Relaxed structures: amorphous Al80Zr20 oxynitride with 15% N

A learned potential made each cell by melting and quenching, and DFT then relaxed it at 0 K.

A cell of the glass, with its volume free (Al33N9O52Zr8), relaxed in r2SCAN+rVV10:
102
Lattice="10.5034 0 0 0 10.5034 0 0 0 10.5034" pbc="T T T"
Al 0.042 7.133 0.326
O 3.681 0.6 0.848
Zr 7.988 9.27 0.766
N 6.15 10.283 0.792
O 5.29 7.028 0.912
Al 4.91 8.841 0.855
N 3.829 4.274 1.042
Al 5.699 3.883 1.051
O 2.674 6.939 1.129
Al 7.768 6 1.222
N 9.615 5.905 1.337
Al 2.046 0.447 1.407
Al 10.312 4.225 1.401
O 9.296 0.033 1.565
Al 5.185 1.191 1.62
O 0.506 8.237 1.65
Al 4.048 6.043 1.803
O 1.499 1.977 1.998
N 7.902 7.732 2.013
O 9.092 3.108 2.163
Al 2.543 3.457 2.184
O 6.066 2.643 2.261
Al 2.178 8.279 2.317
O 6.86 4.983 2.404
O 4.013 8.71 2.395
Al 9.423 1.392 2.631
O 1.095 4.406 2.755
O 1.94 10.035 2.923
Zr 9.692 7.579 3.034
Al 7.522 3.178 3.089
O 4.694 0.802 3.334
O 4.532 6.023 3.529
O 7.866 1.41 3.565
O 3.294 2.871 3.648
O 1.67 7.244 3.678
Al 4.661 9.618 3.741
Al 6.168 5.481 4.021
O 10.329 1.313 4.089
Zr 1.908 1.238 4.244
O 6.3 9.209 4.238
O 7.007 3.969 4.586
Al 4.594 2.166 4.675
O 9.698 6.206 4.669
O 8.933 8.756 4.655
Zr 0.705 4.642 4.764
Zr 7.631 0.072 5.016
O 6.928 6.719 5.084
Zr 2.873 7.238 5.23
N 4.032 8.963 5.346
O 1.299 2.87 5.411
O 9.518 3.608 5.518
Al 8.56 7.263 5.549
O 3.45 1.2 5.648
Al 5.702 7.975 5.596
N 6.097 1.393 5.797
O 4.84 3.724 5.776
Al 10.291 1.859 5.89
O 2.304 5.342 5.864
O 0.968 0.416 5.97
Al 6.535 3.174 6.091
O 4.666 6.618 6.305
O 1.389 7.861 6.495
O 8.818 0.892 6.552
Zr 4.63 0.025 6.777
O 6.487 9.047 6.816
Al 1.434 9.618 6.957
Al 9.306 4.092 7.183
Zr 3.922 4.937 7.164
O 8.827 7.585 7.269
O 7.519 4.019 7.381
O 10.363 5.429 7.642
O 10.158 2.615 7.785
Al 0.133 7.385 7.796
O 2.862 10.031 7.837
O 0.177 9.231 8.087
Al 7.609 8.628 8.152
Al 8.812 1.176 8.333
O 5.014 3.698 8.447
O 2.535 4.287 8.548
O 4.938 0.469 8.732
Al 6.715 3.695 8.995
O 4.202 6.317 8.975
O 7.807 10.221 8.952
O 7.503 2.119 9.133
Al 1.014 5.039 9.052
Al 0.754 2.323 9.32
O 2.515 1.859 9.415
N 1.168 6.872 9.36
Al 3.26 0.063 9.542
O 10.132 0.947 9.524
O 6.868 7.774 9.459
Al 6.334 0.844 9.701
Al 3.692 3.252 9.691
Al 0.085 9.784 9.728
Al 5.766 6.472 9.794
Al 2.933 7.266 9.847
O 3.807 8.812 9.989
O 9.508 8.416 10.096
N 0.466 3.823 10.278
N 6.754 4.968 10.326
O 5.333 2.362 10.489
O 1.617 10.042 10.482

A cell of the glass, with its volume free (Al31N9O49Zr8), relaxed in r2SCAN+rVV10:
97
Lattice="10.3898 0 0 0 10.3898 0 0 0 10.3898" pbc="T T T"
Zr 9.695 0.077 0.046
N 9.144 2.363 0.075
Al 7.798 8.179 0.334
Al 0.684 7.448 0.628
O 4.679 10.191 0.581
O 8.216 4.917 0.728
O 4.311 7.27 0.691
Al 3.446 8.747 0.754
O 7.681 9.889 1.011
O 4.002 2.91 1.103
Zr 2.462 4.379 1.07
Zr 9.895 3.892 1.228
O 9.347 7.727 1.216
O 0.819 5.675 1.384
Al 6.162 0.231 1.498
O 6.551 1.967 1.727
N 1.976 8.336 1.847
O 1.32 2.974 1.928
O 6.974 7.623 1.966
O 10.18 10.216 1.991
Al 5.145 2.867 2.529
O 3.281 5.378 2.551
Zr 7.694 5.677 2.633
O 5.865 4.507 2.701
Al 2.643 7.036 2.942
Al 1.202 9.664 2.939
N 8.8 3.687 3.021
O 5.659 9.917 3.018
Zr 8.849 8.921 3.163
Al 7.662 2.184 3.303
Al 5.858 8.165 3.31
Al 2.055 2.287 3.412
O 4.263 7.458 3.436
O 2.068 0.604 3.527
Al 4.78 5.643 3.573
O 3.733 2.763 3.677
O 8.073 0.507 3.764
O 6.054 2.102 4.136
O 6.3 6.472 4.056
N 8.897 6.769 4.057
N 0.214 8.925 4.372
Al 9.797 3.69 4.53
O 1.991 6.632 4.533
Al 6.415 0.162 4.643
O 1.107 3.287 4.558
O 7.047 8.721 4.656
Al 4.417 2.117 5.208
O 4.31 5.155 5.219
Al 7.476 6.966 5.276
O 4.693 0.338 5.401
O 8.688 2.667 5.435
Zr 0.209 6.805 5.432
O 9.833 4.866 5.87
O 7.199 5.098 5.949
Al 3.185 6.368 5.969
Al 0.676 9.575 6.062
Al 1.77 3.641 6.207
O 2.958 2.319 6.279
O 7.027 0.666 6.4
Al 5.522 4.682 6.429
O 3.731 7.942 6.358
Al 8.609 1.331 6.54
Al 3.818 9.639 6.537
O 5.427 2.903 6.595
Al 8.474 4.098 6.739
O 9.549 10.296 6.744
N 2 5.322 6.894
O 7.931 7.513 6.938
N 0.308 8.001 7.129
N 2.099 10.09 7.097
O 0.781 2.706 7.344
Al 5.81 1.357 7.456
Al 9.057 8.749 7.608
N 5.384 5.908 7.743
Al 2.016 1.421 7.754
O 8.611 2.554 7.893
O 4.904 10.282 7.879
Al 7.15 6.363 8.044
O 8.139 4.896 8.34
Al 1.578 8.56 8.516
Al 1.768 5.269 8.68
Al 10.292 2.632 8.909
O 3.328 1.759 9.039
O 5.953 2.057 9.109
O 0.662 1.064 9.172
O 8.481 9.17 9.199
Al 4.04 0.154 9.356
O 3.319 4.592 9.537
O 1.607 6.845 9.45
O 3.026 9.13 9.466
O 0.75 4.087 9.638
Zr 7.514 3.411 9.711
Zr 5.009 6.072 9.707
O 6.896 7.063 9.664
Al 4.459 3.014 9.76
O 0.534 8.967 9.93
O 5.736 4.282 10.223

A cell of the glass, with its volume free (Al33N9O52Zr8), relaxed in r2SCAN+rVV10:
102
Lattice="10.4509 0 0 0 10.4509 0 0 0 10.4509" pbc="T T T"
Al 7.662 7.564 0.004
O 6.269 6.523 0.295
O 8.919 4.319 0.371
N 0.64 2.172 0.682
O 1.829 7.731 0.671
Al 1.783 0.855 0.814
Zr 4.96 2.069 0.846
Al 9.375 2.622 0.778
O 6.222 3.784 0.791
O 3.406 3.402 0.944
N 0.972 5.192 0.881
O 7.952 8.96 1.13
Al 1.631 3.542 1.234
O 3.453 0.658 1.505
Zr 10.108 8.751 1.451
Al 6.074 5.335 1.596
Zr 3.183 9 1.576
N 6.282 0.544 1.748
O 1.281 9.919 1.788
O 4.502 5.467 2.344
O 8.764 2.679 2.426
Al 0.616 5.956 2.45
Al 7.507 9.887 2.631
O 7.438 5.481 2.831
N 9.824 7.338 2.819
O 9.203 10.368 2.811
Al 3.752 3.888 2.903
O 4.914 2.57 3.014
O 2.001 3.438 3.017
O 4.183 8.148 3.018
Al 8.589 4.16 3.359
O 6.952 8.384 3.425
Al 5.619 1.064 3.457
Al 8.105 7.022 3.481
O 1.92 6.487 3.574
O 10.134 4.955 3.687
Al 3.808 6.463 3.735
Al 8.891 1.504 3.773
O 7.242 0.701 4.152
Al 5.426 8.528 4.45
O 0.031 1.789 4.481
O 3.704 4.687 4.49
O 4.827 10.306 4.543
Al 1.46 2.82 4.571
O 8.124 3.153 4.725
O 2.404 1.41 5.048
Zr 0.312 6.604 5.041
N 4.799 7.025 5.183
O 8.467 6.976 5.227
O 10.396 8.605 5.273
Zr 0.633 0.122 5.627
Al 3.569 0.323 5.751
O 2.428 9.419 5.84
Al 8.71 8.757 5.852
O 6.786 9.051 5.888
Al 7.105 0.44 5.987
O 1.538 3.964 5.98
Al 2.924 5.076 5.955
O 5.969 1.929 6.094
Al 7.101 3.33 6.096
N 8.964 0.2 6.201
O 2.047 6.595 6.269
O 6.922 5.067 6.394
Al 5.44 6.062 6.508
O 9.994 5.461 6.577
Al 8.381 6.047 6.992
O 4.194 4.958 7.149
Al 2.325 8.165 7.094
O 0.826 1.042 7.404
N 3.842 0.782 7.51
O 8.51 7.96 7.502
O 7.663 2.736 7.646
Al 0.68 4.356 7.594
Al 6.755 8.671 7.68
O 6.742 0.151 7.814
Al 5.466 1.566 7.909
O 5.902 7.062 7.881
O 0.858 8.526 7.932
Zr 9.281 1.388 8.127
Al 2.295 1.578 8.229
O 3.72 8.397 8.169
O 10.099 3.179 8.329
O 2.407 3.339 8.463
O 8.369 5.472 8.692
Al 9.825 8.463 8.748
Al 3.869 4.276 8.756
O 0.916 5.656 8.834
O 5.287 3.176 8.886
Al 3.851 10 9.043
O 9.247 10.051 9.329
Zr 7.419 3.79 9.443
Al 4.856 7.344 9.395
O 6.722 8.659 9.431
O 2.375 0.425 9.631
O 3.691 5.888 9.629
O 5.239 0.739 9.683
N 8.138 1.891 10.031
Al 9.896 5.553 9.967
Al 1.989 6.217 10.197
N 9.481 7.38 10.225
Zr 7.186 0.078 10.277
O 4.341 8.773 10.432

A cell of the glass, with its volume free (Al33N9O52Zr8), relaxed in r2SCAN+rVV10:
102
Lattice="10.4655 0 0 0 10.4655 0 0 0 10.4655" pbc="T T T"
Al 5.411 8.321 0.104
Al 2.193 8.723 0.078
O 1.301 7.094 0.32
Al 1.778 1.124 0.369
O 3.886 9.302 0.436
O 1.455 4.465 0.512
O 4.843 6.792 0.743
Zr 7.76 10.441 0.664
O 8.417 1.875 1.247
O 5.528 1.217 1.265
N 6.424 4.154 1.289
Al 8.204 3.731 1.45
O 9.73 4.678 1.544
Al 8.716 7.381 1.534
O 6.085 9.257 1.527
O 0.535 1.08 1.586
O 2.95 0.796 1.736
Al 5.859 5.847 1.749
Al 5.033 2.992 1.824
Al 4.49 10.28 1.831
O 3.535 3.983 1.866
N 8.625 9.185 1.936
O 1.797 8.91 2.046
Al 1.309 7.227 2.115
Al 0.892 4.328 2.16
O 7.211 6.89 2.343
O 10.111 7.2 2.652
Al 1.603 0.105 2.815
Zr 9.591 1.595 2.934
O 1.787 5.711 2.877
O 0.674 3.034 3.273
O 5.103 5.502 3.312
O 8.161 3.229 3.394
Zr 6.779 8.858 3.431
Al 3.373 5.109 3.487
O 5.316 2.696 3.625
Al 9.88 8.671 3.637
O 4.766 9.864 3.556
O 7.592 0.533 3.687
O 10.368 10.352 3.687
Al 6.878 2.094 4.041
N 2.132 0.648 4.554
O 3.049 3.736 4.651
Al 6.101 5.758 4.713
O 3.236 6.594 4.749
N 8.473 8.697 4.763
O 0.864 8.378 4.851
Al 3.819 10.444 4.925
O 7.854 5.695 5.094
N 6.016 7.567 5.084
O 9.825 1.93 5.16
Zr 1.375 2.6 5.182
Al 4.567 3.085 5.355
Zr 8.686 3.852 5.533
Al 1.755 7.075 5.562
Zr 8.638 0.134 5.709
O 4.685 1.279 5.697
O 0.142 4.441 5.684
N 7.302 2.197 5.831
Al 7.757 7.407 5.773
Al 4.357 7.564 5.815
O 5.421 4.606 5.857
Al 1.395 9.914 5.87
N 3.326 9.084 6.158
O 10.289 10.011 6.881
N 7.161 10.073 7.013
Zr 6.135 1.331 7.216
O 1.69 3.183 7.155
N 1.521 6.443 7.188
O 4.273 3.075 7.333
Al 0.894 4.788 7.289
O 4.403 6.597 7.314
O 2.034 0.568 7.357
O 8.43 4.242 7.476
O 8.153 7.424 7.475
Al 4.722 4.83 7.639
Al 3.221 9.782 7.888
Al 2.844 2.094 8.032
Al 2.911 6.655 8.309
O 4.187 0.709 8.544
Al 7.44 9.015 8.503
Al 10.309 0.081 8.65
O 9.892 1.763 8.705
O 6.118 4.935 8.742
Al 9.284 3.336 8.783
O 10.423 4.767 8.842
Zr 7.873 5.985 8.864
O 2.896 8.336 8.885
O 3.342 5.061 9.024
O 6.615 2.048 9.112
O 8.839 9.76 9.404
O 6.743 7.644 9.503
O 2.327 2.356 9.743
O 6.195 10 9.667
Al 5.243 1.171 9.926
Al 6.348 3.648 9.939
O 1.249 10.162 9.853
O 8.202 3.982 10.011
O 4.658 2.973 10.281
Al 0.172 5.591 10.429
O 9.099 6.617 10.423
Al 3.08 3.948 10.459

A cell of the glass, with its volume free (Al33N9O52Zr8), relaxed in r2SCAN+rVV10:
102
Lattice="10.3989 0 0 0 10.3989 0 0 0 10.3989" pbc="T T T"
Al 2.635 6.567 0.121
O 5.357 9.912 0.066
O 0.137 9.958 0.248
O 8.418 5.947 0.522
Al 1.727 9.037 0.629
O 7.907 9.45 0.552
Al 4.087 0.566 0.69
Zr 0.238 1.592 0.733
N 4.354 5.873 0.721
O 6.033 3.429 0.798
Zr 8.177 3.923 0.782
O 3.342 8.18 0.869
N 2.969 3.294 1.174
O 10.234 3.669 1.289
Al 4.589 4.264 1.465
Al 1.417 4.515 1.491
O 6.328 7.669 1.637
O 1.817 6.251 1.8
Al 4.554 7.337 1.866
Al 8.206 9.958 2.224
O 9.269 0.934 2.292
Zr 8.075 6.734 2.42
O 1.61 9.256 2.472
N 4.066 0.599 2.569
O 1.214 1.603 2.594
O 7.587 4.725 2.611
O 9.167 8.515 2.725
O 6.696 2.1 3.133
Zr 2.885 2.648 3.127
N 4.701 4.254 3.292
Al 3.183 9.532 3.359
Al 5.676 0.786 3.464
Al 6.451 3.725 3.515
N 1.532 4.264 3.468
O 9.958 6.099 3.543
Al 0.226 9.066 3.533
O 6.945 9.888 3.476
N 3.901 7.758 3.617
Al 10.243 1.557 3.734
Zr 1.915 6.441 3.765
Al 10.235 4.424 4.117
O 9.235 2.981 4.157
O 7.654 6.659 4.468
O 10.178 10.394 4.554
N 0.873 7.972 4.853
Al 4.136 4.647 4.973
O 2.879 10.132 5.085
O 5.441 0.609 5.246
O 3.517 2.981 5.222
O 6.94 3.952 5.28
Al 4.671 7.646 5.347
Al 7.061 9.919 5.297
O 0.829 1.996 5.45
O 2.704 5.546 5.543
Al 8.196 2.742 5.625
Zr 9.488 6.996 5.573
O 7.985 1 5.712
O 5.181 5.924 5.685
O 10.021 4.992 5.812
Al 6.911 5.68 5.763
O 6.084 8.529 5.977
Al 1.921 8.919 6.086
Al 3.98 0.662 6.219
O 8.565 8.955 6.171
Al 2.08 2.888 6.257
O 3.293 7.884 6.444
Zr 9.922 0.6 6.562
Al 2.527 6.412 7.132
N 7.848 6.388 7.116
N 9.202 2.709 7.2
O 2.961 1.796 7.309
O 0.859 7.018 7.292
Al 7.347 8.156 7.322
Al 10.204 4.248 7.437
O 1.296 10.012 7.368
O 1.611 4.084 7.489
O 4.154 10.237 7.81
O 9.093 0.316 8.419
Al 2.454 0.509 8.528
O 6.573 1.66 8.568
Al 8.325 1.946 8.615
O 6.762 9.246 8.569
O 3.362 6.455 8.688
Al 5.576 0.172 8.807
O 4.682 4.208 8.762
O 9.742 5.317 8.756
Al 0.134 6.913 8.894
Al 7.981 5.908 8.967
O 9.052 7.879 8.966
O 7.386 4.133 9.217
O 1.343 1.916 9.332
Zr 2.747 3.405 9.35
Al 4.898 5.895 9.375
O 6.38 6.865 9.364
Al 5.813 3.029 9.458
Al 9.137 9.482 9.677
O 4.368 1.821 9.787
O 1.218 7.625 10.044
O 1.719 4.961 10.101
O 8.804 2.113 10.297
Al 6.487 8.504 10.326
O 2.612 10.388 10.26
